Relaxed structures from a DFT study of the etch step CH3F(g) → CH3 (on 1 O) + F (on 1 W) (CH3F breaking its C-F bond) on bare monoclinic WO3(001)

They can include metastable forms and reference structures, such as a clean host or a free molecule. Learned potentials proposed many of the starting structures, and made any amorphous part.

A slab (CFH3O96W32), relaxed in r2SCAN+rVV10 with the first 64 atoms held:
133
Lattice="10.4162 0 0 -0.0416 10.4161 0 0 0 30" pbc="T T F"
O 4.424 1.112 6
O 9.318 1.441 6.007
O 9.612 6.32 6
O 4.089 6.649 6.007
W 4.149 1.048 7.661
W 9.277 1.123 7.662
O 8.126 4.812 7.746
O 2.88 4.854 7.699
W 4.048 6.331 7.662
W 9.336 6.256 7.661
O 2.897 10.02 7.746
O 8.067 10.062 7.699
O 2.665 2.281 7.782
O 5.561 5.127 7.781
O 7.852 7.489 7.782
O 0.332 10.335 7.781
O 7.856 2.3 8.171
O 0.109 2.528 8.24
O 5.28 2.561 8.194
O 0.368 5.108 8.168
O 2.628 7.508 8.171
O 5.297 7.737 8.24
O 0.051 7.769 8.194
O 5.555 10.316 8.168
W 1.564 3.659 8.407
W 6.673 3.763 8.408
W 6.751 8.867 8.407
W 1.444 8.971 8.408
O 9.296 0.739 9.964
O 3.805 1.02 9.976
O 4.067 5.947 9.964
O 8.992 6.228 9.976
O 1.916 3.687 10.095
O 6.723 4.072 10.104
O 7.103 8.895 10.095
O 1.494 9.28 10.104
W 4.215 0.994 11.665
W 9.344 1.102 11.664
O 0.459 2.131 11.727
O 5.624 2.179 11.666
O 8.207 2.538 11.728
O 0.05 4.708 11.725
W 9.402 6.202 11.665
W 4.115 6.31 11.664
O 5.646 7.339 11.727
O 0.395 7.387 11.666
O 2.979 7.746 11.728
O 5.237 9.916 11.725
O 3.039 2.491 12.233
O 5.211 4.751 12.222
O 2.626 5.152 12.223
O 8.226 7.699 12.233
O -0.018 9.959 12.222
O 7.813 10.36 12.223
W 1.601 3.622 12.293
W 6.707 3.693 12.293
O 7.883 5.107 12.284
W 6.788 8.83 12.293
W 1.478 8.902 12.293
O 2.654 10.315 12.284
O 4.554 1.029 13.857
O 9.432 1.367 13.868
O 9.741 6.237 13.857
O 4.203 6.575 13.868
O 6.738 3.253 13.977
O 1.202 3.589 13.987
O 1.509 8.46 13.976
O 6.39 8.796 13.987
W 9.464 0.919 15.549
W 4.152 0.985 15.549
W 4.234 6.127 15.549
O 2.721 2.129 15.606
O 3.064 4.718 15.551
O 8.319 4.674 15.616
O 5.741 5.083 15.623
W 9.342 6.194 15.556
O 7.916 7.345 15.621
O 3.093 9.878 15.603
O 8.248 9.929 15.553
O 0.511 10.29 15.62
O 7.97 2.086 16.113
O 5.293 2.49 16.121
O 0.488 5.121 16.12
O 2.744 7.293 16.114
O 0.074 7.697 16.132
O 5.671 10.333 16.111
O 0.133 2.438 16.184
W 6.818 3.51 16.177
W 1.541 3.615 16.176
O 5.323 7.647 16.182
W 1.595 8.721 16.178
W 6.726 8.829 16.18
O 9.441 0.535 17.732
O 3.834 0.925 17.745
O 4.216 5.75 17.736
O 9.035 6.138 17.755
O 1.973 3.583 17.862
O 6.867 3.872 17.879
O 7.127 8.827 17.872
O 1.672 9.107 17.872
W 9.466 0.891 19.421
W 4.141 0.997 19.441
W 4.239 6.102 19.425
W 9.36 6.215 19.454
O 0.163 2.352 19.586
O 0.413 5.009 19.576
O 0.13 7.626 19.562
O 5.344 7.569 19.598
O 7.998 2.069 19.667
O 5.334 2.393 19.651
O 2.776 7.286 19.672
O 5.567 10.235 19.696
O 7.944 7.31 20.015
O 2.768 2.095 20.071
O 8.294 4.725 20.071
O 3.049 4.779 20.142
O 5.617 5.013 20.06
O 3.065 9.953 20.125
O 8.23 9.989 20.146
O 0.383 10.218 20.056
W 6.864 3.527 20.161
W 1.567 3.621 20.151
W 1.629 8.734 20.164
W 6.761 8.819 20.171
O 6.81 3.268 21.833
O 1.201 3.61 21.801
F 9.794 6.275 21.762
O 1.526 8.439 21.823
O 6.465 8.739 21.834
H 7.924 6.335 22.567
H 8.818 4.78 22.741
C 8.88 5.863 22.783
H 9.307 6.216 23.716

A slab (CFH3O96W32), relaxed in r2SCAN+rVV10 with the first 64 atoms held:
133
Lattice="10.4162 0 0 -0.0416 10.4161 0 0 0 30" pbc="T T F"
O 4.424 1.112 6
O 9.318 1.441 6.007
O 9.612 6.32 6
O 4.089 6.649 6.007
W 4.149 1.048 7.661
W 9.277 1.123 7.662
O 8.126 4.812 7.746
O 2.88 4.854 7.699
W 4.048 6.331 7.662
W 9.336 6.256 7.661
O 2.897 10.02 7.746
O 8.067 10.062 7.699
O 2.665 2.281 7.782
O 5.561 5.127 7.781
O 7.852 7.489 7.782
O 0.332 10.335 7.781
O 7.856 2.3 8.171
O 0.109 2.528 8.24
O 5.28 2.561 8.194
O 0.368 5.108 8.168
O 2.628 7.508 8.171
O 5.297 7.737 8.24
O 0.051 7.769 8.194
O 5.555 10.316 8.168
W 1.564 3.659 8.407
W 6.673 3.763 8.408
W 6.751 8.867 8.407
W 1.444 8.971 8.408
O 9.296 0.739 9.964
O 3.805 1.02 9.976
O 4.067 5.947 9.964
O 8.992 6.228 9.976
O 1.916 3.687 10.095
O 6.723 4.072 10.104
O 7.103 8.895 10.095
O 1.494 9.28 10.104
W 4.215 0.994 11.665
W 9.344 1.102 11.664
O 0.459 2.131 11.727
O 5.624 2.179 11.666
O 8.207 2.538 11.728
O 0.05 4.708 11.725
W 9.402 6.202 11.665
W 4.115 6.31 11.664
O 5.646 7.339 11.727
O 0.395 7.387 11.666
O 2.979 7.746 11.728
O 5.237 9.916 11.725
O 3.039 2.491 12.233
O 5.211 4.751 12.222
O 2.626 5.152 12.223
O 8.226 7.699 12.233
O -0.018 9.959 12.222
O 7.813 10.36 12.223
W 1.601 3.622 12.293
W 6.707 3.693 12.293
O 7.883 5.107 12.284
W 6.788 8.83 12.293
W 1.478 8.902 12.293
O 2.654 10.315 12.284
O 4.554 1.029 13.857
O 9.432 1.367 13.868
O 9.741 6.237 13.857
O 4.203 6.575 13.868
O 6.74 3.255 13.977
O 1.211 3.582 13.989
O 1.508 8.461 13.976
O 6.398 8.787 13.989
W 9.464 0.92 15.55
W 4.161 0.98 15.55
O 2.726 2.127 15.631
O 3.077 4.712 15.559
O 8.33 4.67 15.618
O 5.75 5.09 15.626
W 4.236 6.127 15.55
W 9.356 6.186 15.559
O 3.097 9.877 15.601
O 8.259 9.922 15.552
O 0.517 10.296 15.624
O 7.923 7.333 15.656
O 7.969 2.082 16.11
O 5.296 2.495 16.119
O 0.509 5.127 16.087
O 2.743 7.292 16.112
O 0.074 7.701 16.133
O 5.683 10.338 16.087
O 0.133 2.446 16.184
W 6.821 3.512 16.178
W 1.547 3.612 16.182
O 5.321 7.653 16.181
W 1.597 8.722 16.18
W 6.73 8.825 16.176
O 9.451 0.543 17.733
O 3.872 0.896 17.738
O 4.22 5.754 17.738
O 9.12 6.07 17.777
O 1.939 3.616 17.878
O 6.877 3.87 17.879
O 7.108 8.848 17.87
O 1.675 9.106 17.876
W 9.51 0.852 19.429
W 4.214 0.956 19.428
W 4.283 6.055 19.436
W 9.419 6.18 19.477
O 0.468 7.304 19.536
O 0.502 2.041 19.647
O 5.681 2.058 19.596
O 8.347 2.332 19.671
O 5.675 7.245 19.662
O 3.113 7.537 19.68
O 5.333 9.902 19.72
O 0.17 4.7 19.773
O 8.282 7.587 19.93
O 3.131 2.35 20.019
O 5.369 4.669 20.052
O 2.817 5.025 20.121
O 8.039 4.984 20.113
O 0.15 9.894 20.052
O 8 10.246 20.104
W 6.915 3.501 20.166
W 1.627 3.556 20.184
W 1.687 8.708 20.161
W 6.808 8.781 20.172
O 2.832 10.2 20.155
O 6.879 3.189 21.827
F 9.602 6.48 21.837
O 1.617 8.369 21.817
O 6.592 8.666 21.843
O 1.413 3.415 21.856
H 0.978 5.892 22.601
C 10.346 5.855 22.881
H 9.985 4.835 22.967
H 10.15 6.442 23.774

A slab (CFH3O96W32), relaxed in r2SCAN+rVV10 with the first 64 atoms held:
133
Lattice="10.4162 0 0 -0.0416 10.4161 0 0 0 30" pbc="T T F"
O 4.424 1.112 6
O 9.318 1.441 6.007
O 9.612 6.32 6
O 4.089 6.649 6.007
W 4.149 1.048 7.661
W 9.277 1.123 7.662
O 8.126 4.812 7.746
O 2.88 4.854 7.699
W 4.048 6.331 7.662
W 9.336 6.256 7.661
O 2.897 10.02 7.746
O 8.067 10.062 7.699
O 2.665 2.281 7.782
O 5.561 5.127 7.781
O 7.852 7.489 7.782
O 0.332 10.335 7.781
O 7.856 2.3 8.171
O 0.109 2.528 8.24
O 5.28 2.561 8.194
O 0.368 5.108 8.168
O 2.628 7.508 8.171
O 5.297 7.737 8.24
O 0.051 7.769 8.194
O 5.555 10.316 8.168
W 1.564 3.659 8.407
W 6.673 3.763 8.408
W 6.751 8.867 8.407
W 1.444 8.971 8.408
O 9.296 0.739 9.964
O 3.805 1.02 9.976
O 4.067 5.947 9.964
O 8.992 6.228 9.976
O 1.916 3.687 10.095
O 6.723 4.072 10.104
O 7.103 8.895 10.095
O 1.494 9.28 10.104
W 4.215 0.994 11.665
W 9.344 1.102 11.664
O 0.459 2.131 11.727
O 5.624 2.179 11.666
O 8.207 2.538 11.728
O 0.05 4.708 11.725
W 9.402 6.202 11.665
W 4.115 6.31 11.664
O 5.646 7.339 11.727
O 0.395 7.387 11.666
O 2.979 7.746 11.728
O 5.237 9.916 11.725
O 3.039 2.491 12.233
O 5.211 4.751 12.222
O 2.626 5.152 12.223
O 8.226 7.699 12.233
O -0.018 9.959 12.222
O 7.813 10.36 12.223
W 1.601 3.622 12.293
W 6.707 3.693 12.293
O 7.883 5.107 12.284
W 6.788 8.83 12.293
W 1.478 8.902 12.293
O 2.654 10.315 12.284
O 4.554 1.029 13.857
O 9.432 1.367 13.868
O 9.741 6.237 13.857
O 4.203 6.575 13.868
O 6.74 3.253 13.976
O 1.202 3.588 13.987
O 1.51 8.46 13.976
O 6.391 8.795 13.988
W 9.464 0.918 15.549
W 4.154 0.986 15.549
O 3.066 4.716 15.549
W 4.234 6.126 15.549
O 2.721 2.127 15.608
O 8.322 4.674 15.62
O 5.743 5.084 15.621
W 9.344 6.195 15.557
O 7.916 7.342 15.623
O 3.095 9.877 15.604
O 8.25 9.927 15.552
O 0.513 10.291 15.619
O 7.968 2.085 16.112
O 5.293 2.491 16.118
O 0.491 5.123 16.117
O 2.743 7.292 16.115
O 0.074 7.699 16.131
O 5.674 10.334 16.109
O 0.132 2.44 16.184
W 6.82 3.511 16.178
W 1.541 3.615 16.175
O 5.322 7.649 16.182
W 1.597 8.722 16.178
W 6.726 8.828 16.178
O 9.443 0.535 17.728
O 3.843 0.919 17.745
O 4.222 5.745 17.73
O 9.044 6.132 17.76
O 1.972 3.588 17.86
O 6.865 3.87 17.879
O 7.13 8.823 17.871
O 1.669 9.113 17.872
W 9.504 0.851 19.423
W 4.194 0.953 19.434
W 4.279 6.057 19.426
W 9.416 6.166 19.451
O 0.448 7.314 19.5
O 0.481 2.04 19.633
O 5.646 2.077 19.608
O 0.166 4.686 19.598
O 5.672 7.253 19.639
O 8.319 2.317 19.666
O 3.102 7.53 19.673
O 5.335 9.912 19.687
O 8.286 7.565 20.025
O 3.093 2.333 20.063
O 5.364 4.685 20.062
O 2.808 5.023 20.094
O 8.039 4.974 20.105
O 0.139 9.893 20.053
O 7.995 10.234 20.107
W 6.905 3.498 20.167
W 1.613 3.57 20.158
W 1.671 8.698 20.151
W 6.807 8.775 20.165
O 2.828 10.183 20.161
O 6.872 3.195 21.829
O 1.305 3.517 21.817
F 9.9 6.12 21.755
O 1.581 8.35 21.804
O 6.546 8.682 21.835
H 9.317 7.874 22.608
H 8.13 6.523 22.678
C 9.174 6.811 22.775
H 9.607 6.484 23.715
